Relaxed structures: P63/mmc MgMoN2(0001) on Fm-3m RbBr(100)

10 cells of MgMoN2(0001) on 3 of RbBr(100), with [1-100] along [011]; the film is strained by +0.1% and −3.7% in the plane and +0.8% along its normal. The learned potential PET-MAD placed the film on the substrate, for up to three pairs of terminations. DFT then relaxed up to 6 Å on each side of the interface, with the rest of the substrate held and the rest of the film rigid, and the same atoms of each slab alone.

The strained slab of P63/mmc MgMoN2(0001) alone (50 Mg, 50 Mo and 100 N atoms), relaxed in r2SCAN+rVV10:
200
Lattice="4.8483 0 0 0 14.5449 0 0 0 40.32" pbc="T T F"
Mg 2.41 2.392 7.135
Mg 2.41 5.301 7.135
Mg 2.41 8.21 7.135
Mg 2.41 11.119 7.135
Mg 2.41 14.028 7.135
N 1.617 0.938 8.293
N 1.617 3.847 8.293
N 1.617 6.755 8.293
N 1.617 9.664 8.293
N 1.617 12.573 8.293
N 4.003 2.392 8.358
N 4.003 5.301 8.358
N 4.003 8.21 8.358
N 4.003 11.119 8.358
N 4.003 14.028 8.358
Mo 0.775 2.392 9.545
Mo 0.775 5.301 9.545
Mo 0.776 8.21 9.545
Mo 0.775 11.119 9.545
Mo 0.775 14.028 9.545
Mo 3.227 0.938 9.597
Mo 3.227 3.847 9.597
Mo 3.227 6.755 9.597
Mo 3.227 9.664 9.597
Mo 3.227 12.573 9.597
N 1.586 0.938 10.862
N 4.033 2.392 10.888
N 1.586 3.847 10.862
N 4.033 5.301 10.888
N 1.586 6.755 10.862
N 4.033 8.21 10.888
N 1.586 9.664 10.862
N 4.033 11.119 10.888
N 1.586 12.573 10.862
N 4.033 14.028 10.888
Mg 4.826 0.938 12.214
Mg 2.394 2.392 12.205
Mg 4.826 3.847 12.214
Mg 2.394 5.301 12.205
Mg 4.826 6.756 12.214
Mg 2.394 8.21 12.205
Mg 4.826 9.665 12.214
Mg 2.394 11.119 12.205
Mg 4.826 12.573 12.214
Mg 2.394 14.028 12.205
N 3.199 0.938 13.563
N 0.775 2.392 13.563
N 3.199 3.847 13.563
N 0.775 5.301 13.563
N 3.199 6.756 13.563
N 0.775 8.21 13.563
N 3.199 9.665 13.563
N 0.775 11.119 13.563
N 3.199 12.573 13.563
N 0.775 14.028 13.563
Mo 1.582 0.937 14.864
Mo 4.006 2.392 14.864
Mo 1.582 3.846 14.864
Mo 4.006 5.301 14.864
Mo 1.582 6.755 14.864
Mo 4.006 8.21 14.864
Mo 1.582 9.664 14.864
Mo 4.006 11.119 14.864
Mo 1.582 12.573 14.864
Mo 4.006 14.028 14.864
N 3.198 0.936 16.165
N 0.774 2.391 16.165
N 3.198 3.846 16.165
N 0.774 5.3 16.165
N 3.198 6.754 16.165
N 0.774 8.209 16.165
N 3.198 9.663 16.165
N 0.774 11.118 16.165
N 3.198 12.572 16.165
N 0.774 14.027 16.165
Mg 4.822 0.937 17.511
Mg 2.398 2.392 17.511
Mg 4.822 3.846 17.511
Mg 2.398 5.301 17.511
Mg 4.822 6.755 17.511
Mg 2.398 8.21 17.511
Mg 4.822 9.664 17.511
Mg 2.398 11.119 17.511
Mg 4.822 12.573 17.511
Mg 2.398 14.028 17.511
N 1.598 0.938 18.86
N 4.023 2.392 18.86
N 1.598 3.847 18.86
N 4.023 5.301 18.86
N 1.598 6.756 18.86
N 4.023 8.21 18.86
N 1.598 9.665 18.86
N 4.023 11.119 18.86
N 1.598 12.574 18.86
N 4.023 14.028 18.86
Mo 3.217 0.936 20.16
Mo 0.792 2.391 20.16
Mo 3.217 3.845 20.16
Mo 0.792 5.3 20.16
Mo 3.217 6.754 20.16
Mo 0.792 8.209 20.16
Mo 3.217 9.663 20.16
Mo 0.792 11.118 20.16
Mo 3.217 12.572 20.16
Mo 0.792 14.027 20.16
N 1.6 0.937 21.46
N 4.024 2.391 21.46
N 1.6 3.846 21.46
N 4.024 5.3 21.46
N 1.6 6.755 21.46
N 4.024 8.209 21.46
N 1.6 9.664 21.46
N 4.024 11.118 21.46
N 1.6 12.573 21.46
N 4.024 14.027 21.46
Mg 4.824 0.937 22.809
Mg 2.4 2.392 22.809
Mg 4.824 3.846 22.809
Mg 2.4 5.301 22.809
Mg 4.824 6.755 22.809
Mg 2.4 8.21 22.809
Mg 4.824 9.664 22.809
Mg 2.4 11.119 22.809
Mg 4.824 12.573 22.809
Mg 2.4 14.027 22.809
N 3.199 0.938 24.156
N 0.775 2.392 24.156
N 3.199 3.847 24.156
N 0.775 5.301 24.156
N 3.199 6.756 24.156
N 0.775 8.21 24.156
N 3.199 9.665 24.156
N 0.775 11.119 24.156
N 3.199 12.573 24.156
N 0.775 14.028 24.156
Mo 1.582 0.937 25.457
Mo 4.006 2.392 25.457
Mo 1.582 3.846 25.457
Mo 4.006 5.301 25.457
Mo 1.582 6.755 25.457
Mo 4.006 8.21 25.457
Mo 1.582 9.664 25.457
Mo 4.006 11.119 25.457
Mo 1.582 12.573 25.457
Mo 4.006 14.028 25.457
N 3.198 0.936 26.758
N 0.774 2.391 26.758
N 3.198 3.846 26.758
N 0.774 5.3 26.758
N 3.198 6.754 26.758
N 0.774 8.209 26.758
N 3.198 9.663 26.758
N 0.774 11.118 26.758
N 3.198 12.572 26.758
N 0.774 14.027 26.758
Mg 4.82 0.938 28.113
Mg 2.402 2.393 28.11
Mg 4.82 3.847 28.113
Mg 2.402 5.302 28.11
Mg 4.82 6.756 28.113
Mg 2.402 8.211 28.11
Mg 4.82 9.665 28.113
Mg 2.402 11.12 28.11
Mg 4.82 12.574 28.113
Mg 2.402 14.029 28.11
N 1.611 0.937 29.423
N 1.611 3.846 29.423
N 1.611 6.755 29.423
N 1.611 9.664 29.423
N 1.611 12.573 29.423
N 4.017 2.391 29.457
N 4.017 5.3 29.457
N 4.017 8.209 29.457
N 4.017 11.118 29.457
N 4.017 14.027 29.457
Mo 0.809 2.387 30.715
Mo 0.809 5.296 30.715
Mo 0.809 8.205 30.715
Mo 0.809 11.114 30.715
Mo 0.809 14.023 30.715
Mo 3.207 0.934 30.765
Mo 3.207 3.843 30.765
Mo 3.207 6.752 30.765
Mo 3.207 9.661 30.765
Mo 3.207 12.569 30.765
N 1.592 0.934 31.962
N 4.037 2.389 32.022
N 1.592 3.843 31.962
N 4.037 5.298 32.022
N 1.592 6.752 31.962
N 4.037 8.207 32.022
N 1.592 9.661 31.962
N 4.037 11.116 32.022
N 1.592 12.57 31.962
N 4.037 14.025 32.022
Mg 4.843 0.936 33.227
Mg 4.843 3.845 33.227
Mg 4.843 6.754 33.227
Mg 4.843 9.663 33.227
Mg 4.843 12.572 33.227
